Relaxed crystal structures

V2Mn3 (C2/m), relaxed in r2SCAN:
{"group": "C2/m", "cell": {"a": 9.349, "b": 3.098, "c": 6.637, "beta": 134.38}, "sites": [["V", "4i", 0.2034, 0, 0.801], ["Mn", "2a", 0, 0, 0], ["Mn", "4i", 0.4037, 0, 0.5961]]}

Cr4Si (R-3m), relaxed in r2SCAN:
{"group": "R-3m", "cell": {"a": 4.047, "c": 12.448}, "sites": [["Si", "3a", 0, 0, 0], ["Cr", "6c", 0, 0, 0.2032], ["Cr", "6c", 0, 0, 0.4013]]}

Cr2Mn2Al (R-3m), relaxed in r2SCAN:
{"group": "R-3m", "cell": {"a": 4.298, "c": 13.25}, "sites": [["Al", "3a", 0, 0, 0], ["Cr", "6c", 0, 0, 0.2062], ["Mn", "6c", 0, 0, 0.4035]]}

Co3Ga2 (R-3m), relaxed in PBEsol:
{"group": "R-3m", "cell": {"a": 3.95, "c": 12.78}, "sites": [["Co", "3a", 0, 0, 0], ["Co", "6c", 0, 0, 0.1988], ["Ga", "6c", 0, 0, 0.3991]]}

Co4Ni (R-3m), relaxed in r2SCAN:
{"group": "R-3m", "cell": {"a": 2.472, "c": 30.195}, "sites": [["Ni", "3a", 0, 0, 0], ["Co", "6c", 0, 0, 0.1323], ["Co", "6c", 0, 0, 0.266]]}

Ni4Cu (R-3m), relaxed in PBEsol:
{"group": "R-3m", "cell": {"a": 2.459, "c": 30.194}, "sites": [["Cu", "3a", 0, 0, 0], ["Ni", "6c", 0, 0, 0.1996], ["Ni", "6c", 0, 0, 0.4012]]}

Co4Zn (R-3m), relaxed in r2SCAN:
{"group": "R-3m", "cell": {"a": 2.509, "c": 30.785}, "sites": [["Zn", "3a", 0, 0, 0], ["Co", "6c", 0, 0, 0.1329], ["Co", "6c", 0, 0, 0.2633]]}

Ni3Pd2 (R-3m), relaxed in PBEsol:
{"group": "R-3m", "cell": {"a": 2.62, "c": 31.035}, "sites": [["Ni", "3a", 0, 0, 0], ["Ni", "6c", 0, 0, 0.197], ["Pd", "6c", 0, 0, 0.4013]]}

Ni2Pd3 (R-3m), relaxed in r2SCAN:
{"group": "R-3m", "cell": {"a": 2.711, "c": 31.954}, "sites": [["Pd", "3a", 0, 0, 0], ["Pd", "6c", 0, 0, 0.2036], ["Ni", "6c", 0, 0, 0.399]]}

NiAu4 (R-3m), relaxed in r2SCAN:
{"group": "R-3m", "cell": {"a": 2.886, "c": 34.119}, "sites": [["Ni", "3a", 0, 0, 0], ["Au", "6c", 0, 0, 0.2024], ["Au", "6c", 0, 0, 0.3928]]}

Ni3Pd2 (R-3m), relaxed in r2SCAN:
{"group": "R-3m", "cell": {"a": 2.647, "c": 31.223}, "sites": [["Ni", "3a", 0, 0, 0], ["Ni", "6c", 0, 0, 0.1969], ["Pd", "6c", 0, 0, 0.4011]]}

Ni2Pd3 (R-3m), relaxed in PBEsol:
{"group": "R-3m", "cell": {"a": 2.675, "c": 31.715}, "sites": [["Pd", "3a", 0, 0, 0], ["Pd", "6c", 0, 0, 0.2031], ["Ni", "6c", 0, 0, 0.3986]]}

Ni2Pd3 (C2/m), relaxed in r2SCAN:
{"group": "C2/m", "cell": {"a": 8.493, "b": 3.799, "c": 6.088, "beta": 136.76}, "sites": [["Pd", "2a", 0, 0, 0], ["Pd", "4i", 0.4143, 0, 0.2132], ["Ni", "4i", 0.1939, 0, 0.5979]]}
